Relaxed structures: Fm-3m HfN(100) on Fm-3m ErAs(100)

8 cells of HfN(100) on 5 of ErAs(100), with [010] along [01-3]; the film is strained by +0.5% and +0.5% in the plane and +0.1% along its normal. The learned potential PET-MAD placed the film on the substrate, for up to three pairs of terminations. DFT then relaxed up to 6 Å on each side of the interface, with the rest of the substrate held and the rest of the film rigid, and the same atoms of each slab alone.

The interface (25 As, 25 Er, 48 Hf and 48 N atoms), relaxed in r2SCAN+rVV10:
146
Lattice="4.0578 8.1156 0 -8.1156 4.0578 0 0 0 40.32" pbc="T T F"
As -2.031 2.033 7.182
As -6.089 6.09 7.182
As -2.031 6.09 7.182
As 2.027 6.091 7.182
As -2.031 10.148 7.182
Er -0.004 0.005 7.329
Er -4.061 4.063 7.329
Er -0.004 4.063 7.329
Er -4.061 8.12 7.329
Er -0.004 8.12 7.329
Er -2.031 2.031 10.132
Er -6.089 6.089 10.132
Er -2.031 6.089 10.132
Er 2.027 6.089 10.132
Er -2.031 10.146 10.132
As -0.004 0.002 10.165
As -4.062 4.06 10.165
As -0.004 4.06 10.165
As -4.061 8.118 10.165
As -0.004 8.118 10.165
Er 0 0 13.055
As -2.029 2.029 13.055
Er -4.058 4.058 13.055
Er 0 4.058 13.055
As -6.087 6.087 13.055
As -2.029 6.087 13.055
As 2.029 6.087 13.055
Er -4.058 8.116 13.055
Er 0 8.116 13.055
As -2.029 10.145 13.055
As 0.003 0.007 15.896
Er -2.028 2.029 15.915
As -4.059 4.051 15.896
Er -6.089 6.105 15.897
Er -1.993 6.081 15.904
Er 1.996 6.092 15.904
As -4.057 8.115 15.881
Er -2.025 10.125 15.897
As 0.003 4.051 15.955
As -0.001 8.122 15.955
Er -0.022 0.061 18.586
Er -4.034 3.996 18.585
Er -4.055 8.114 18.573
Er 0.114 4.107 18.782
Er -0.109 8.064 18.785
As -2.039 6.005 18.854
As -5.99 6.106 18.929
As 2.044 6.167 18.854
As -2.122 10.125 18.931
As -2.027 2.029 19
N 0.467 4.528 21.623
Hf -1.575 5.6 21.604
Hf 1.589 6.576 21.604
N -0.453 7.649 21.622
Hf -0.538 2.468 21.713
Hf -5.597 7.554 21.721
Hf -2.506 8.68 21.72
Hf 0.552 9.708 21.712
N -2.55 3.603 21.82
Hf -4.608 4.605 21.836
N -3.567 6.625 21.808
N 2.564 8.573 21.819
N -4.535 9.609 21.808
Hf -3.493 11.629 21.836
N -6.619 5.553 21.893
N -1.482 10.681 21.893
N -0.515 2.527 23.888
N -4.563 4.581 23.939
N -1.524 5.604 23.858
N 1.538 6.573 23.858
N -5.593 7.604 23.886
N -2.509 8.63 23.886
N 0.53 9.649 23.887
N -3.538 11.653 23.939
Hf -2.515 3.578 24.032
Hf 0.481 4.577 23.981
Hf -3.523 6.624 24.032
Hf -0.468 7.599 23.981
Hf 2.53 8.599 24.032
Hf -4.579 9.609 24.032
Hf -6.619 5.594 24.081
Hf -1.481 10.641 24.081
Hf -0.496 2.536 26.215
Hf -4.564 4.57 26.235
Hf -1.511 5.584 26.206
Hf 1.526 6.593 26.206
Hf -5.576 7.606 26.211
Hf -2.524 8.628 26.211
Hf 0.511 9.64 26.215
Hf -3.536 11.664 26.235
N -2.52 3.555 26.308
N 0.516 4.576 26.275
N -6.586 5.588 26.329
N -3.534 6.593 26.308
N -0.501 7.601 26.275
N 2.536 8.621 26.308
N -4.566 9.642 26.308
N -1.514 10.646 26.329
N -0.499 2.538 28.493
Hf -2.528 3.552 28.493
N -4.557 4.567 28.493
Hf 0.515 4.567 28.493
Hf -6.586 5.581 28.493
N -1.514 5.581 28.493
Hf -3.543 6.596 28.493
N 1.53 6.596 28.493
N -5.572 7.61 28.493
Hf -0.499 7.61 28.493
N -2.528 8.625 28.493
Hf 2.544 8.625 28.493
Hf -4.557 9.639 28.493
N 0.515 9.639 28.493
Hf -1.514 10.654 28.493
N -3.543 11.668 28.493
Hf -0.497 2.538 30.741
Hf -4.554 4.566 30.741
Hf -1.511 5.581 30.741
Hf 1.532 6.595 30.741
Hf -5.569 7.61 30.741
Hf -2.526 8.624 30.741
Hf 0.518 9.639 30.741
Hf -3.54 11.668 30.741
N -2.525 3.553 30.763
N 0.518 4.567 30.763
N -6.583 5.581 30.763
N -3.539 6.596 30.763
N -0.496 7.61 30.763
N 2.547 8.625 30.763
N -4.554 9.639 30.763
N -1.51 10.654 30.763
Hf -2.523 3.553 32.896
Hf 0.52 4.567 32.896
Hf -6.581 5.582 32.896
Hf -3.537 6.596 32.896
Hf -0.494 7.611 32.896
Hf 2.549 8.625 32.896
Hf -4.552 9.639 32.896
Hf -1.508 10.654 32.896
N -0.493 2.539 33.093
N -4.551 4.568 33.093
N -1.507 5.582 33.093
N 1.536 6.597 33.093
N -5.565 7.611 33.093
N -2.522 8.626 33.093
N 0.522 9.64 33.093
N -3.536 11.669 33.093

The strained slab of Fm-3m HfN(100) alone (48 Hf and 48 N atoms), relaxed in r2SCAN+rVV10:
96
Lattice="4.0578 8.1156 0 -8.1156 4.0578 0 0 0 25.6" pbc="T T F"
N -2.53 3.554 7.133
N 0.514 4.569 7.133
N -6.587 5.584 7.134
N -3.544 6.598 7.133
N -0.501 7.612 7.133
N 2.543 8.627 7.133
N -4.558 9.641 7.133
N -1.515 10.655 7.133
Hf -0.501 2.54 7.307
Hf -4.558 4.569 7.307
Hf -1.515 5.583 7.307
Hf 1.528 6.598 7.307
Hf -5.573 7.612 7.307
Hf -2.53 8.627 7.307
Hf 0.514 9.641 7.307
Hf -3.544 11.67 7.307
N -0.501 2.54 9.394
N -4.559 4.569 9.394
N -1.515 5.584 9.394
N 1.528 6.598 9.394
N -5.573 7.612 9.394
N -2.53 8.627 9.394
N 0.513 9.641 9.394
N -3.544 11.67 9.394
Hf -2.53 3.555 9.492
Hf 0.513 4.57 9.492
Hf -6.588 5.583 9.492
Hf -3.544 6.597 9.492
Hf -0.501 7.612 9.492
Hf 2.543 8.626 9.492
Hf -4.559 9.643 9.492
Hf -1.516 10.657 9.492
Hf -0.501 2.541 11.633
Hf -4.559 4.569 11.633
Hf -1.516 5.584 11.633
Hf 1.527 6.598 11.633
Hf -5.574 7.613 11.633
Hf -2.53 8.627 11.633
Hf 0.513 9.642 11.633
Hf -3.545 11.671 11.633
N -2.53 3.555 11.742
N 0.513 4.569 11.742
N -6.588 5.584 11.742
N -3.545 6.598 11.742
N -0.501 7.613 11.742
N 2.542 8.627 11.742
N -4.559 9.642 11.742
N -1.516 10.656 11.742
N -0.501 2.541 13.922
Hf -2.53 3.555 13.922
N -4.559 4.57 13.922
Hf 0.513 4.57 13.922
Hf -6.588 5.584 13.922
N -1.516 5.584 13.922
Hf -3.545 6.598 13.922
N 1.528 6.599 13.922
N -5.574 7.613 13.922
Hf -0.501 7.613 13.922
N -2.53 8.627 13.922
Hf 2.542 8.627 13.922
Hf -4.559 9.642 13.922
N 0.513 9.642 13.922
Hf -1.516 10.656 13.922
N -3.545 11.671 13.922
Hf -0.499 2.54 16.17
N -2.527 3.555 16.192
Hf -4.556 4.569 16.17
N 0.516 4.57 16.192
N -6.585 5.584 16.192
Hf -1.513 5.584 16.17
N -3.541 6.599 16.192
Hf 1.53 6.598 16.17
Hf -5.571 7.612 16.17
N -0.498 7.613 16.192
Hf -2.528 8.627 16.17
N 2.545 8.627 16.192
N -4.556 9.642 16.192
Hf 0.516 9.641 16.17
N -1.512 10.656 16.192
Hf -3.542 11.67 16.17
Hf -2.525 3.556 18.325
Hf 0.518 4.57 18.325
Hf -6.583 5.585 18.325
Hf -3.539 6.599 18.325
Hf -0.496 7.613 18.325
Hf 2.547 8.628 18.325
Hf -4.554 9.642 18.325
Hf -1.51 10.657 18.325
N -0.495 2.542 18.522
N -4.553 4.571 18.522
N -1.509 5.585 18.522
N 1.534 6.6 18.522
N -5.567 7.614 18.522
N -2.524 8.629 18.522
N 0.52 9.643 18.522
N -3.538 11.672 18.522
